Relaxed surfaces of Cd2Al2O5 (R3m)

Miller indices refer to the conventional cell with roughly a = 3.2 Å, c = 36.2 Å. A slab's termination, or an adsorbate's site, needn't be the most stable one. Unless it was free, the lattice is the bulk crystal's, which may come from another functional.

A (11-20) slab (14 Al, 14 Cd and 35 O atoms), relaxed in r2SCAN:
63
Lattice="5.4774 0 0 1.8258 12.1362 0 0 0 23.8671" pbc="T T F"
O 3.269 4.429 6.332
O 3.372 1.134 6.575
Cd 5.167 5.417 6.605
Cd 5.415 0.557 6.791
Al 3.604 2.868 7.051
O 4.154 7.385 7.095
O 5.369 2.894 7.185
O 2.062 9.83 7.661
Al 3.533 8.818 7.859
Cd 2.862 5.821 8.188
O 0.883 4.987 8.36
Cd 4.705 12.101 8.426
O 1.014 1.009 8.52
Al 0.942 3.046 8.607
O 2.758 3.016 8.655
O 4.803 9.823 8.804
Al 6.654 9.249 9.15
O 2.789 8.11 9.341
O 3.654 4.967 10.107
O 3.66 1.111 10.153
Al 3.723 3.057 10.243
Cd 5.623 5.922 10.158
Cd 0.142 0.19 10.279
O 5.596 3.051 10.254
O 5.67 8.155 10.483
Al 3.915 8.937 10.554
O 1.799 10.181 10.56
Cd 2.91 0.145 11.934
O 1.019 1.219 11.934
Al 1.02 3.081 11.934
O 2.916 3.079 11.934
O 0.942 4.956 11.934
Cd 2.92 5.889 11.934
O 2.946 8.16 11.934
Al 6.565 9.145 11.934
O 4.653 10.028 11.934
Al 3.915 8.937 13.313
O 1.799 10.181 13.308
O 5.67 8.155 13.384
Cd 0.142 0.19 13.588
Al 3.723 3.057 13.624
O 5.596 3.051 13.613
O 3.66 1.111 13.714
Cd 5.623 5.922 13.709
O 3.654 4.967 13.76
O 2.789 8.11 14.526
Al 6.654 9.249 14.717
O 4.803 9.823 15.063
O 2.758 3.016 15.212
O 1.014 1.009 15.347
Al 0.942 3.046 15.26
Cd 4.705 12.101 15.441
O 0.883 4.987 15.507
Cd 2.862 5.821 15.679
Al 3.533 8.818 16.009
O 2.062 9.83 16.206
O 5.369 2.894 16.682
Al 3.604 2.868 16.816
O 4.154 7.385 16.772
Cd 5.415 0.557 17.076
O 3.372 1.134 17.293
Cd 5.167 5.417 17.262
O 3.269 4.429 17.535

A (10-11) slab (16 Al, 16 Cd and 40 O atoms), relaxed in r2SCAN with the first 26 atoms held:
72
Lattice="6.3247 0 0 -1.5812 12.1705 0 0 0 25.3039" pbc="T T F"
Al 1.581 9.337 11.063
Al 4.744 9.337 11.063
O 1.581 5.176 11.376
O 4.744 5.176 11.376
Al 1.581 3.287 11.519
Al 4.744 3.287 11.519
O 1.581 1.397 11.661
O 4.744 1.397 11.661
O 0 8.514 12.041
O 3.162 8.514 12.041
Cd 0 6.319 12.206
Cd 3.162 6.319 12.206
O 0 3.355 12.429
O 3.162 3.355 12.429
Cd 0 0.391 12.652
Cd 3.162 0.391 12.652
O 1.581 10.365 12.817
O 4.744 10.365 12.817
Al 0 9.543 13.794
Al 3.162 9.543 13.794
O 0 5.382 14.107
O 3.162 5.382 14.107
Al 0 3.492 14.25
Al 3.162 3.492 14.25
O 0 1.602 14.392
O 3.162 1.602 14.392
Cd 1.582 0.289 7.19
O 3.158 10.055 7.721
O -0.003 10.269 7.714
O 0.052 1.441 8.204
O 3.109 1.444 8.202
O 0.001 4.815 8.265
O 3.161 4.819 8.269
Al 1.611 9.778 8.482
Al 4.707 9.778 8.481
Al 0.016 3.158 8.803
Al 3.145 3.16 8.803
Cd 1.579 6.005 9.233
Cd 4.745 6.005 9.225
O 1.544 8.329 9.529
O 4.776 8.328 9.529
Cd 4.74 0.47 9.572
O 4.743 3.045 9.688
O 1.58 3.091 9.721
Cd 1.575 0.3 9.901
O 1.589 10.823 9.99
O 4.727 10.822 9.987
O 4.62 8.584 14.603
O 1.33 8.631 14.806
O -0.104 10.673 15.218
O 3.304 10.691 15.205
O 1.574 3.534 15.259
O 4.752 3.547 15.256
Cd 1.62 6.334 15.263
Cd 4.732 6.267 15.338
Cd 1.559 0.657 15.491
Cd 4.757 0.66 15.488
Al 4.735 9.935 15.827
Al 0.845 9.09 16.643
Al 1.644 3.134 17.1
Al 4.697 3.193 17.101
O 1.349 7.413 17.191
O -0.876 9.306 17.259
O 4.4 6.542 17.44
O 1.679 1.392 17.476
O 4.762 1.458 17.46
O 0.028 3.827 17.592
O 3.152 3.834 17.568
O 1.965 10.019 17.681
Cd 3.396 8.313 17.872
Cd 1.68 12.153 17.949
Cd 0.012 5.936 17.975

A (11-23) slab (14 Al, 14 Cd and 35 O atoms), relaxed in r2SCAN with the first 23 atoms held:
63
Lattice="5.4774 0 0 -0.9129 12.2388 0 0 0 25.071" pbc="T T F"
O 0 2.519 10.71
Al 3.652 2.519 10.71
O 3.652 4.398 10.955
Cd 0 5.467 11.094
O 0 7.65 11.378
Al 3.652 8.536 11.494
O 1.826 9.422 11.609
Cd 1.826 11.606 11.894
O 0.913 0.436 12.033
Al 0.913 2.315 12.278
O 2.739 2.315 12.278
O 0.913 4.194 12.523
Cd 2.739 5.263 12.662
O 2.739 7.445 12.946
Al 0.913 8.332 13.062
O 4.564 9.218 13.177
Cd 4.564 11.402 13.462
O 3.652 0.232 13.601
O 0 2.111 13.846
Al 3.652 2.111 13.846
O 3.652 3.99 14.091
Cd 0 5.058 14.23
O 0 7.241 14.514
O 3.106 1.512 6.794
Cd 5.079 0.707 6.924
O 3.463 4.77 7.366
Al 3.519 3.013 7.668
Cd -0.439 6.175 7.703
O 5.236 2.66 7.954
O -0.391 11.545 8.084
O -0.316 8.148 8.449
Cd 1.705 12.01 8.365
O 2.095 9.824 8.814
Al 3.672 9.019 8.972
O 0.729 4.963 9.094
O 2.519 2.844 9.184
Al 0.784 3.194 9.225
Cd 2.777 5.603 9.36
O 2.799 7.716 9.969
Al 0.917 8.825 10.055
O 3.529 0.678 10.183
Cd -0.882 12.034 10.175
O 4.593 9.735 10.339
Al 3.505 8.206 14.42
O 1.925 9.26 14.377
Cd 1.861 11.185 15.324
O -0.062 12.161 15.299
O 2.661 1.93 15.401
O 2.821 6.69 15.353
Al 0.824 1.898 15.477
O 0.73 3.812 15.87
Cd 2.728 4.577 15.984
O 4.195 8.809 16.17
Al 0.174 7.655 16.327
O 5.29 1.641 16.911
Al 3.114 7.487 16.888
Al 3.532 1.689 16.995
Cd 4.347 11.537 17.012
O 2.312 12.178 17.29
O 4.586 6.532 17.358
O 1.536 7.966 17.353
Cd 5.09 4.338 17.619
O 3.232 3.268 17.753

A (11-26) slab (14 Al, 14 Cd and 35 O atoms), relaxed in r2SCAN with the first 23 atoms held:
63
Lattice="5.4774 0 0 1.8258 12.5415 0 0 0 25.0597" pbc="T T F"
O 2.739 7.465 10.774
Al 3.652 2.06 11
O 5.477 2.06 11
Al 6.39 8.33 11
O 4.564 9.195 11.225
O 3.652 3.893 11.478
Cd 5.477 4.936 11.749
Cd 4.564 11.326 11.78
O 2.739 12.369 12.052
O 5.477 7.066 12.304
Al 0.913 1.661 12.53
O 2.739 1.661 12.53
Al 3.652 7.931 12.53
O 1.826 8.796 12.755
O 0.913 3.495 13.008
Cd 2.739 4.538 13.279
Cd 1.826 10.927 13.31
O 5.477 11.97 13.582
O 2.739 6.668 13.834
Al 3.652 1.262 14.06
O 5.477 1.262 14.06
Al 6.39 7.533 14.06
O 4.564 8.398 14.285
Cd 5.263 0.357 6.949
O 3.301 1.374 6.945
O 6.191 10.726 7.261
O 3.608 4.526 7.935
Al 3.682 2.732 7.992
O 3.196 8.857 8.229
O 5.39 2.297 8.258
Cd 5.227 5.834 8.28
Al 1.941 10.055 8.33
Cd 4.814 12.025 8.258
O 2.783 11.697 8.368
O 2.629 2.513 9.495
O 5.433 7.51 9.538
Al 0.885 2.808 9.572
O 0.807 4.562 9.735
Al 3.893 8.406 9.722
Cd 2.83 5.3 9.926
O 1.448 9.823 10.058
Cd 1.812 12.101 10.213
O 3.482 0.294 10.352
O 3.549 3.055 14.725
Cd 5.517 3.914 14.92
O 5.619 6.078 14.876
Cd 4.564 10.475 15.018
O 2.628 11.361 15.259
Al 3.556 7.085 15.55
Al 0.824 0.679 15.606
O 2.638 0.759 15.569
O 1.781 8.102 15.736
O 0.823 2.588 16.421
Al 6.297 6.667 16.44
O 2.343 5.736 16.568
Cd 2.742 3.545 16.709
Cd 1.506 10.175 16.663
O 4.723 7.226 16.934
O 5.255 0.291 17.008
Al 3.485 0.253 17.07
O 5.074 11.041 17.146
O 3.206 1.713 18.129
Cd 5.292 2.146 18.189
